Relaxed structures from a DFT study of interstitial H near the interface of amorphous HfO2 on amorphous In3GaZn2O8

They can include metastable forms and reference structures, such as a clean host or a free molecule. Learned potentials proposed many of the starting structures, and made any amorphous part.

A periodic cell (Ga10HHf40In30O160Zn20, charge +1), relaxed in HSE06:
261
Lattice="11 0 0 0 11 0 0 0 26.6804" pbc="T T T"
O 4.344 5.781 0.332
In 1.718 9.24 0.268
O 5.046 0.029 0.534
O 3.476 8.286 0.724
Ga 0.833 4.072 0.757
In 9.651 1.818 0.946
O 10.511 5.394 0.925
Zn 5.048 1.888 1.092
O 0.406 7.785 1.129
O 7.027 5.311 1.43
Zn 6.903 7.397 1.421
O 7.426 9.662 1.468
O 8.857 7.352 1.585
In 9.607 9.398 1.784
In 1.898 0.946 1.917
O 0.592 2.587 1.915
O 0.691 10.219 1.9
O 1.94 5.063 1.972
In 4.851 9.518 1.958
In 3.653 6.53 2.106
Zn 7.201 0.42 2.254
In 8.891 5.271 2.346
O 3.55 2.163 2.425
Zn 5.905 4.136 2.411
Ga 0.727 6.451 2.407
O 9.225 0.415 2.471
O 6.428 2.289 2.495
O 9.172 3.218 2.792
O 5.376 7.627 2.765
O 3.106 10.412 2.914
Zn 3.004 3.821 3.274
O 2.109 7.354 3.278
O 4.595 5.038 3.45
O 5.764 10.712 3.548
O 10.495 5.945 3.67
In 1.523 9.252 3.68
Zn 4.205 0.855 3.818
Zn 7.744 2.443 3.932
O 10.242 9.099 3.881
In 10.976 3.373 4.021
O 0.63 1.304 4.316
O 7.904 5.633 4.252
In 9.931 0.122 4.493
In 5.749 6.579 4.658
In 9.216 7.392 4.651
O 1.83 3.984 4.77
O 7.991 0.671 4.916
O 7.258 8.093 4.898
In 6.61 9.934 5.32
O 3.421 1.327 5.469
O 7.044 3.109 5.649
O 9.774 3.611 5.704
O 3.81 6.901 5.684
O 1.813 9.308 5.737
Ga 8.084 4.656 5.853
In 1.484 1.131 6.244
In 2.583 5.258 6.214
O 4.706 9.7 6.303
O 6.309 5.515 6.354
O 10.599 0.034 6.525
O 9.882 7.899 6.541
Ga 3.312 8.465 6.502
Ga 4.21 0.397 6.84
In 7.628 1.443 6.855
Zn 5.495 3.62 6.856
Zn 0.273 9.171 6.953
O 7.385 10.393 7.231
O 5.553 1.563 7.329
O 3.818 4.254 7.491
O 8.797 5.283 7.469
O 1.008 5.499 7.489
In 10.557 3.977 7.693
O 2.72 0.3 7.902
O 0.778 2.232 7.925
Ga 9.154 7.017 7.932
O 8.891 2.205 8.246
Zn 6.353 6.05 8.171
O 2.788 8.118 8.241
In 10.278 0.573 8.566
O 7.547 7.53 8.741
O 6.318 4.075 8.816
O 0.419 9.754 8.857
Zn 1.468 6.719 8.97
In 7.009 9.585 9.086
Zn 5.29 1.278 9.231
O 10.409 7.018 9.284
Zn 2.091 1.934 9.358
In 4.287 4.471 9.536
In 2.575 9.776 9.52
O 5.046 10.385 9.575
In 7.995 3.44 9.826
O 10.033 4.239 9.794
O 5.269 6.418 9.83
O 8.965 10.13 9.754
O 3.96 2.459 9.867
O 2.653 5.67 10.247
O 6.993 1.425 10.257
Ga 10.486 8.804 10.267
O 10.508 1.218 10.51
O 2.327 0.445 10.722
O 1.302 8.061 10.715
Ga 9.814 5.917 10.78
In 6.99 7.031 11.013
H 6.442 1.435 11.098
In 3.779 7.181 11.139
O 1.669 2.979 11.181
O 8.02 5.265 11.19
O 6.626 9.04 11.161
In 8.715 0.573 11.349
O 9.157 7.676 11.308
O 3.565 9.149 11.511
In 10.651 3.05 11.607
Ga 5.162 10.115 11.552
O 8.588 2.719 11.807
Zn 0.819 0.381 11.892
In 3.551 1.933 11.909
O 4.055 4.07 12.096
In 2.046 4.797 12.116
O 10.76 9.716 12.069
O 5.428 0.908 12.215
O 10.887 5.251 12.162
O 5.399 6.743 12.549
In 1.308 8.329 12.784
Zn 8.066 4.203 12.947
O 8.044 10.681 13.04
In 9.108 8.78 13.095
O 10.811 1.489 13.161
O 2.597 6.602 13.157
Ga 4.981 5.089 13.278
O 2.598 0.995 13.528
O 5.201 9.871 13.644
O 6.393 4.079 13.799
O 1.218 3.922 13.933
O 10.692 7.499 13.853
Zn 5.867 8.058 13.982
O 7.72 7.705 14.081
Hf 6.37 0.415 14.254
Zn 3.372 10.375 14.337
O 9.215 4.598 14.431
Hf 10.98 5.588 14.381
O 2.24 8.772 14.631
Hf 1.19 2.025 14.696
Zn 9.804 0.722 14.753
O 4.323 5.307 15.006
O 5.214 1.926 15.1
Hf 3.137 7.01 15.345
O 8.081 0.445 15.412
O 0.512 10.954 15.396
Zn 8.29 6.727 15.587
O 10.453 2.441 15.669
O 4.896 7.991 15.669
Hf 5.828 3.903 15.785
O 1.492 5.914 15.811
O 2.468 2.383 16.225
O 5.856 10.759 16.177
O 10.017 5.965 16.254
O 3.124 10.724 16.285
O 7.493 2.813 16.386
O 6.958 5.454 16.392
Hf 9.266 3.873 16.451
Hf 1.38 9.74 16.699
Hf 4.345 1.214 16.857
O 7.65 7.949 17.067
O 2.478 7.84 17.241
Hf 5.818 8.937 17.212
Hf 7.798 0.936 17.342
O 4.667 3.396 17.343
O 10.803 8.302 17.388
O 0.149 4.125 17.595
Hf 0.656 6.427 17.647
O 9.481 10.703 17.68
Hf 2.028 3.326 17.912
O 9.257 2.101 18.246
O 8.648 4.673 18.22
O 5.951 1.278 18.324
Hf 7.091 6.031 18.361
O 5.317 7.397 18.435
Hf 9.05 8.823 18.353
O 4.505 9.905 18.53
O 7.227 10.037 18.522
O 1.3 10.686 18.481
O 3.37 1.893 18.68
O 2.193 5.194 18.707
O 0.908 2.151 19.127
Hf 10.498 0.583 19.239
O 5.99 4.814 19.33
Hf 10.069 3.697 19.442
Hf 3.645 8.161 19.424
Hf 5.25 3.003 19.456
O 10.703 5.896 19.505
O 8.358 7.203 19.503
O 1.532 7.74 19.755
O 10.032 9.504 20.003
Hf 5.903 10.706 20.039
Hf 2.509 0.692 20.101
O 6.837 2.446 20.514
Hf 1.546 5.797 20.639
O 4.525 1.045 20.73
O 9.844 1.962 20.705
O 8.726 4.515 20.734
O 3.644 6.563 20.664
O 2.728 9.732 20.757
O 5.074 9.034 20.911
O 0.648 0.203 21.007
O 0.5 4.01 21.035
Hf 9.315 6.356 21.145
O 4.313 3.695 21.159
Hf 0.72 9.089 21.198
O 7.328 10.639 21.388
O 2.312 1.939 21.724
O 0.123 6.995 21.88
Hf 7.498 3.495 22
Hf 0.33 2.162 22.083
O 8.055 7.615 22.105
Hf 4.404 5.497 22.242
O 6.422 5.215 22.396
O 2.268 5.645 22.539
Hf 3.909 9.149 22.612
Hf 4.165 2.157 22.663
Hf 8.222 9.528 22.669
O 1.973 8.572 22.831
O 10.237 9.409 22.8
O 4.216 0.045 23.127
O 8.871 5.369 23.081
O 6.205 2.365 23.262
O 8.904 2.623 23.281
O 4.804 7.381 23.278
O 4.045 4.053 23.644
O 0.606 0.687 23.721
O 0.435 3.26 23.82
Hf 7.278 6.589 23.805
Hf 1.359 6.872 23.826
O 7.295 8.648 24.269
O 8.628 10.915 24.255
O 3.219 1.833 24.569
Hf 9.725 4.219 24.553
Hf 7.546 1.705 24.675
Hf 10.526 10.255 24.689
O 6.146 0.199 24.946
O 10.945 5.918 24.913
O 3.757 9.21 24.852
O 5.767 5.813 25.004
O 2.819 6.312 25.049
O 0.598 8.511 25.247
Hf 4.137 0.124 25.269
Hf 1.179 1.911 25.258
O 8.046 3.509 25.487
O 8.428 6.249 25.49
Hf 3.85 4.347 25.609
Hf 4.499 7.399 25.592
Hf 7.307 9.893 26.071
O 10.858 0.579 26.193
O 10.6 3.129 26.208
O 9.31 9.152 26.221
O 2.168 3.515 26.287
Zn 6.77 4.694 26.302
O 5.272 3.205 26.411
Hf 10.039 7.112 26.365
O 2.383 0.293 26.506
O 7.957 0.965 26.636
O 6.049 8.311 26.557

A periodic cell (Ga10HHf40In30O160Zn20, net moment 1 μB), relaxed in HSE06:
261
Lattice="11 0 0 0 11 0 0 0 26.6804" pbc="T T T"
O 4.341 5.791 0.326
In 1.717 9.251 0.266
O 5.043 0.039 0.532
O 3.477 8.297 0.718
Ga 0.831 4.084 0.754
O 10.508 5.403 0.919
In 9.64 1.832 0.957
Zn 5.066 1.897 1.11
O 0.407 7.794 1.118
O 7.032 5.319 1.429
Zn 6.902 7.406 1.421
O 7.427 9.681 1.47
O 8.856 7.366 1.566
In 9.608 9.409 1.793
In 1.903 0.951 1.931
O 0.602 2.597 1.914
O 0.696 10.224 1.897
O 1.94 5.076 1.966
In 4.849 9.532 1.959
In 3.658 6.538 2.104
Zn 7.213 0.424 2.301
O 3.559 2.163 2.437
Zn 5.938 4.145 2.444
In 8.897 5.284 2.353
Ga 0.731 6.469 2.402
O 9.232 0.422 2.484
O 6.447 2.298 2.513
O 9.174 3.222 2.772
O 5.376 7.639 2.756
O 3.107 10.419 2.924
Zn 3.022 3.831 3.271
O 2.115 7.373 3.264
O 4.603 5.051 3.441
O 5.762 10.719 3.55
O 10.49 5.99 3.658
In 1.52 9.264 3.693
Zn 4.201 0.854 3.852
O 10.245 9.112 3.884
Zn 7.767 2.452 3.971
In -0.001 3.358 4.006
O 7.893 5.642 4.24
O 0.648 1.29 4.316
In 9.927 0.128 4.527
In 5.753 6.597 4.659
In 9.22 7.403 4.67
O 1.844 4.004 4.755
O 7.995 0.691 4.946
O 7.263 8.114 4.866
In 6.613 9.951 5.325
O 3.454 1.322 5.512
O 9.794 3.682 5.642
O 7.059 3.109 5.681
O 3.812 6.917 5.671
O 1.825 9.307 5.742
Ga 8.084 4.668 5.852
In 2.587 5.27 6.218
In 1.511 1.113 6.259
O 6.31 5.532 6.344
O 4.72 9.717 6.323
O 10.629 0.023 6.534
Ga 3.331 8.478 6.514
O 9.886 7.921 6.552
Ga 4.242 0.413 6.92
Zn 5.499 3.607 6.863
In 7.608 1.437 6.954
Zn 0.3 9.165 6.981
O 7.418 10.372 7.206
O 5.551 1.582 7.406
O 8.808 5.312 7.45
O 3.826 4.267 7.485
O 1.01 5.503 7.488
In 10.56 3.966 7.668
O 2.718 0.282 7.914
O 0.832 2.242 7.92
Ga 9.141 7.042 7.943
O 9.061 2.309 8.077
Zn 6.363 6.064 8.164
O 2.805 8.108 8.245
In 10.287 0.572 8.571
O 7.531 7.559 8.739
O 6.336 4.091 8.778
O 0.469 9.759 8.868
Zn 1.468 6.713 8.98
In 7.023 9.67 9.092
O 10.402 7.013 9.289
Zn 5.415 1.33 9.425
Zn 2.116 1.927 9.359
In 4.306 4.465 9.527
In 2.607 9.781 9.527
O 5.002 10.396 9.578
O 7.286 1.23 9.726
O 9.031 10.035 9.737
In 8.001 3.356 9.757
O 10.02 4.228 9.791
O 5.264 6.414 9.827
O 3.968 2.461 9.885
O 2.66 5.644 10.248
Ga 10.496 8.793 10.26
O 10.419 1.191 10.521
O 2.307 0.442 10.743
O 1.316 8.021 10.712
Ga 9.792 5.899 10.777
In 6.997 7.05 10.984
In 3.77 7.172 11.133
O 1.638 2.96 11.184
O 8.005 5.267 11.167
O 6.631 9.066 11.156
In 8.523 0.572 11.255
H 6.126 3.117 11.322
O 9.155 7.658 11.325
O 3.562 9.138 11.536
Ga 5.15 10.124 11.539
In 10.604 3.023 11.58
O 8.517 2.697 11.777
Zn 0.75 0.377 11.852
In 3.541 1.915 11.925
O 4.014 4.054 12.147
In 2.018 4.781 12.107
O 10.794 9.68 12.085
O 5.407 0.88 12.226
O 10.866 5.229 12.166
O 5.397 6.743 12.545
In 1.315 8.315 12.785
Zn 8.038 4.211 12.906
O 8.053 10.695 13.029
In 9.114 8.791 13.083
O 10.822 1.512 13.16
O 2.592 6.592 13.169
Ga 4.96 5.097 13.284
O 2.608 1.005 13.567
O 5.198 9.857 13.67
O 6.386 4.105 13.811
O 10.691 7.488 13.859
O 1.222 3.932 13.954
Zn 5.865 8.049 13.979
O 7.724 7.744 14.102
Hf 6.356 0.416 14.216
Zn 3.369 10.37 14.335
O 9.189 4.599 14.419
Hf 10.965 5.579 14.374
Zn 9.786 0.738 14.703
Hf 1.186 2.034 14.689
O 2.228 8.772 14.651
O 4.315 5.311 15.021
O 5.212 1.931 15.102
Hf 3.128 7.005 15.349
O 8.071 0.463 15.393
O 0.489 10.959 15.399
Zn 8.286 6.726 15.577
O 10.44 2.447 15.667
O 4.889 7.985 15.674
Hf 5.82 3.906 15.782
O 1.48 5.919 15.819
O 2.461 2.383 16.234
O 5.861 10.77 16.186
O 10.004 5.958 16.254
O 3.119 10.724 16.292
O 7.482 2.818 16.396
Hf 9.254 3.873 16.44
O 6.952 5.458 16.393
Hf 1.37 9.747 16.681
Hf 4.341 1.218 16.85
O 7.641 7.947 17.07
Hf 5.811 8.941 17.203
Hf 7.785 0.93 17.321
O 4.659 3.401 17.348
O 2.48 7.837 17.262
O 10.795 8.301 17.386
O 0.14 4.125 17.599
Hf 0.645 6.426 17.643
O 9.469 10.7 17.674
Hf 2.02 3.327 17.912
O 9.247 2.095 18.248
O 8.638 4.671 18.221
O 5.944 1.28 18.327
Hf 9.041 8.823 18.348
Hf 7.083 6.033 18.356
O 5.31 7.402 18.436
O 4.497 9.906 18.53
O 7.22 10.036 18.525
O 1.288 10.688 18.478
O 3.363 1.898 18.682
O 2.183 5.197 18.711
O 0.899 2.151 19.128
Hf 10.487 0.583 19.232
O 5.981 4.819 19.332
Hf 10.056 3.695 19.436
Hf 3.627 8.162 19.402
Hf 5.242 3.006 19.451
O 10.692 5.897 19.509
O 8.351 7.204 19.504
O 1.516 7.742 19.759
O 10.02 9.506 20.002
Hf 5.896 10.709 20.033
Hf 2.498 0.693 20.094
O 6.827 2.453 20.517
Hf 1.536 5.8 20.637
O 4.517 1.048 20.729
O 9.835 1.961 20.706
O 8.72 4.517 20.736
O 3.633 6.572 20.66
O 2.72 9.734 20.75
O 5.069 9.04 20.91
O 0.639 0.206 21.005
O 0.491 4.012 21.036
Hf 9.308 6.358 21.142
O 4.302 3.701 21.156
Hf 0.711 9.094 21.195
O 7.32 10.646 21.388
O 2.304 1.941 21.721
O 0.113 6.998 21.884
Hf 7.489 3.503 22
Hf 0.322 2.166 22.079
O 8.051 7.622 22.104
Hf 4.396 5.504 22.234
O 6.414 5.224 22.393
O 2.261 5.651 22.537
Hf 3.905 9.156 22.603
Hf 4.157 2.162 22.657
Hf 8.216 9.536 22.667
O 1.967 8.578 22.827
O 10.231 9.416 22.801
O 4.21 0.051 23.125
O 8.863 5.374 23.08
O 6.196 2.373 23.263
O 8.896 2.631 23.281
O 4.797 7.387 23.275
O 4.04 4.062 23.641
O 0.602 0.694 23.723
O 0.426 3.264 23.819
Hf 7.273 6.598 23.803
Hf 1.354 6.881 23.823
O 7.289 8.658 24.267
O 8.622 10.925 24.25
O 3.212 1.84 24.565
Hf 9.72 4.228 24.553
Hf 7.541 1.715 24.675
Hf 10.519 10.264 24.69
O 6.142 0.208 24.945
O 10.94 5.926 24.91
O 3.754 9.22 24.85
O 5.764 5.82 25.004
O 2.815 6.323 25.046
O 0.594 8.522 25.242
Hf 4.133 0.135 25.269
Hf 1.172 1.918 25.26
O 8.039 3.521 25.484
O 8.423 6.26 25.484
Hf 3.851 4.354 25.607
Hf 4.497 7.409 25.59
Hf 7.304 9.908 26.076
O 10.853 0.588 26.193
O 10.595 3.136 26.21
O 9.306 9.166 26.218
O 2.163 3.528 26.28
Zn 6.762 4.7 26.307
O 5.267 3.206 26.409
Hf 10.032 7.125 26.364
O 2.381 0.306 26.507
O 7.959 0.977 26.629
O 6.049 8.32 26.556

A periodic cell (Ga10HHf40In30O160Zn20, charge -1), relaxed in HSE06:
261
Lattice="11 0 0 0 11 0 0 0 26.6804" pbc="T T T"
O 4.339 5.782 0.323
In 1.715 9.244 0.263
O 5.038 0.034 0.527
O 3.475 8.29 0.714
Ga 0.83 4.08 0.752
O 10.503 5.396 0.917
In 9.638 1.829 0.961
Zn 5.074 1.891 1.108
O 0.406 7.787 1.113
O 7.032 5.317 1.433
Zn 6.904 7.406 1.421
O 7.426 9.679 1.467
O 8.856 7.363 1.563
In 9.607 9.404 1.796
In 1.9 0.944 1.93
O 0.603 2.592 1.911
O 0.697 10.216 1.892
O 1.939 5.074 1.957
In 4.848 9.527 1.955
In 3.658 6.532 2.102
Zn 7.22 0.421 2.313
O 3.559 2.157 2.426
In 8.897 5.281 2.361
Ga 0.732 6.466 2.399
O 9.235 0.416 2.485
O 6.45 2.298 2.516
Zn 5.941 4.142 2.453
O 5.374 7.634 2.746
O 9.173 3.218 2.776
O 3.105 10.413 2.919
Zn 3.023 3.821 3.264
O 2.115 7.37 3.256
O 4.601 5.046 3.439
O 5.761 10.717 3.537
O 10.491 5.994 3.653
In 1.517 9.26 3.697
Zn 4.201 0.848 3.848
O 10.246 9.11 3.882
Zn 7.764 2.457 3.991
In 10.998 3.352 4.009
O 7.897 5.634 4.247
O 0.64 1.285 4.316
In 9.919 0.121 4.543
O 1.842 4.011 4.739
In 5.761 6.601 4.657
In 9.224 7.4 4.677
O 7.268 8.123 4.816
O 7.993 0.701 4.945
In 6.614 9.951 5.317
O 3.451 1.329 5.496
O 9.806 3.707 5.646
O 3.822 6.932 5.648
O 7.07 3.106 5.703
O 1.817 9.295 5.741
Ga 8.081 4.671 5.876
In 2.6 5.287 6.194
In 1.51 1.11 6.26
O 6.314 5.544 6.343
O 4.712 9.725 6.292
O 10.627 0.019 6.541
Ga 3.333 8.481 6.514
O 9.881 7.914 6.552
Ga 4.24 0.416 6.91
Zn 5.492 3.592 6.87
In 7.601 1.42 7
Zn 0.302 9.152 7.002
O 7.433 10.352 7.173
O 5.543 1.574 7.403
O 1.023 5.547 7.448
O 3.816 4.271 7.463
O 8.799 5.308 7.481
In 10.606 3.989 7.65
O 2.712 0.289 7.888
O 0.845 2.251 7.91
Ga 9.11 7.063 7.957
O 9.061 2.331 8.091
Zn 6.335 6.09 8.163
O 2.821 8.108 8.242
In 10.297 0.561 8.583
O 6.295 4.061 8.748
O 7.495 7.613 8.691
O 0.514 9.762 8.867
Zn 1.461 6.722 8.979
In 7.029 9.745 9.101
O 10.401 7.046 9.269
Zn 2.119 1.934 9.368
Zn 5.41 1.321 9.456
In 4.287 4.473 9.517
In 2.651 9.806 9.52
O 7.271 1.012 9.622
O 4.923 10.378 9.563
In 8.061 3.531 9.651
O 10.161 4.257 9.748
O 9.083 10.015 9.729
O 5.239 6.417 9.799
O 3.978 2.473 9.88
O 2.646 5.635 10.246
Ga 10.524 8.801 10.27
O 10.449 1.179 10.521
O 2.316 0.46 10.736
O 1.323 7.983 10.713
O 8.023 5.338 10.841
Ga 9.805 5.92 10.759
In 7.004 7.078 10.953
In 3.753 7.191 11.094
O 6.617 9.089 11.132
In 8.515 0.589 11.232
O 1.663 2.963 11.203
O 9.18 7.674 11.341
In 10.613 3.045 11.513
O 8.503 2.734 11.553
O 3.536 9.143 11.562
Ga 5.132 10.138 11.55
Zn 0.77 0.392 11.872
In 3.561 1.928 11.932
O 4.04 4.074 12.147
In 2.028 4.782 12.127
O 10.852 9.679 12.103
O 5.418 0.908 12.152
O 10.86 5.221 12.165
O 5.387 6.8 12.508
In 1.334 8.305 12.789
O 8.14 10.663 13.019
O 10.775 1.557 13.14
In 9.149 8.775 13.102
O 2.613 6.591 13.178
Zn 7.984 3.461 13.256
Ga 4.958 5.166 13.267
O 2.574 0.993 13.551
O 5.219 9.912 13.632
H 7.632 1.939 13.812
O 6.401 4.284 13.856
O 10.705 7.463 13.866
Zn 5.872 8.105 13.94
O 1.209 3.921 13.973
O 7.721 7.759 14.117
Hf 6.452 0.463 14.242
Zn 3.398 10.378 14.317
O 9.192 4.48 14.433
Hf 10.924 5.536 14.358
Zn 9.712 0.725 14.634
Hf 1.147 2.006 14.686
O 2.233 8.777 14.668
O 4.291 5.315 15.025
O 5.184 1.947 15.101
Hf 3.123 7.002 15.352
O 0.469 10.94 15.373
O 8.108 0.228 15.488
Zn 8.238 6.687 15.559
O 4.89 8.004 15.649
O 10.408 2.379 15.694
Hf 5.792 3.901 15.767
O 1.454 5.928 15.806
O 2.433 2.373 16.23
O 9.965 5.924 16.244
O 5.847 10.803 16.219
O 3.11 10.729 16.283
O 7.462 2.762 16.4
O 6.943 5.425 16.423
Hf 9.242 3.825 16.454
Hf 1.365 9.749 16.649
Hf 4.338 1.218 16.842
O 7.633 7.925 17.082
Hf 5.812 8.938 17.184
Hf 7.782 0.891 17.337
O 2.49 7.825 17.281
O 4.63 3.411 17.359
O 10.789 8.279 17.379
O 0.135 4.109 17.597
Hf 0.619 6.399 17.618
O 9.482 10.681 17.718
Hf 2.025 3.316 17.907
O 8.627 4.646 18.239
O 5.934 1.273 18.349
O 9.251 2.079 18.263
Hf 9.043 8.803 18.346
Hf 7.075 6.02 18.363
O 5.3 7.395 18.419
O 4.491 9.89 18.53
O 7.218 10.021 18.529
O 1.289 10.678 18.474
O 3.359 1.888 18.685
O 2.168 5.194 18.703
O 0.902 2.144 19.137
Hf 10.494 0.571 19.24
Hf 5.237 2.998 19.448
Hf 10.053 3.68 19.44
O 5.97 4.817 19.353
Hf 3.607 8.148 19.366
O 10.684 5.884 19.511
O 8.345 7.19 19.512
O 1.504 7.735 19.771
O 10.017 9.474 20.019
Hf 5.889 10.695 20.028
Hf 2.498 0.677 20.087
O 6.821 2.456 20.529
Hf 1.53 5.794 20.625
O 3.628 6.565 20.646
O 4.514 1.038 20.733
O 9.836 1.95 20.721
O 2.722 9.72 20.746
O 8.728 4.504 20.752
O 5.075 9.031 20.913
O 0.643 0.192 21.011
O 0.494 4.003 21.041
Hf 9.306 6.351 21.14
O 4.29 3.69 21.154
Hf 0.709 9.082 21.195
O 7.319 10.644 21.385
O 2.306 1.927 21.722
O 0.107 6.987 21.893
Hf 7.484 3.501 22.006
Hf 0.329 2.16 22.077
O 8.049 7.617 22.107
Hf 4.39 5.497 22.216
O 6.408 5.221 22.393
O 2.262 5.647 22.53
Hf 3.906 9.146 22.589
Hf 4.155 2.153 22.652
Hf 8.214 9.532 22.663
O 1.967 8.569 22.829
O 10.228 9.41 22.809
O 4.208 0.041 23.124
O 8.853 5.37 23.09
O 6.191 2.37 23.272
O 8.888 2.627 23.291
O 4.794 7.377 23.274
O 4.037 4.059 23.635
O 0.601 0.687 23.727
O 0.422 3.257 23.82
Hf 7.266 6.596 23.802
Hf 1.351 6.872 23.816
O 7.283 8.657 24.264
O 8.617 10.922 24.252
O 3.21 1.835 24.563
Hf 9.716 4.221 24.554
Hf 7.537 1.714 24.68
Hf 10.514 10.259 24.691
O 6.139 0.203 24.945
O 10.936 5.92 24.91
O 3.751 9.212 24.85
O 5.761 5.813 25.005
O 2.811 6.315 25.044
O 0.591 8.517 25.241
Hf 4.13 0.127 25.264
Hf 1.17 1.911 25.261
O 8.039 3.518 25.496
O 8.415 6.264 25.487
Hf 3.852 4.347 25.6
Hf 4.492 7.402 25.586
Hf 7.301 9.904 26.075
O 10.848 0.584 26.196
O 10.594 3.13 26.211
O 9.303 9.162 26.217
O 2.162 3.523 26.276
Zn 6.76 4.7 26.311
O 5.269 3.197 26.402
Hf 10.029 7.12 26.362
O 2.377 0.3 26.503
O 7.955 0.974 26.632
O 6.046 8.315 26.553
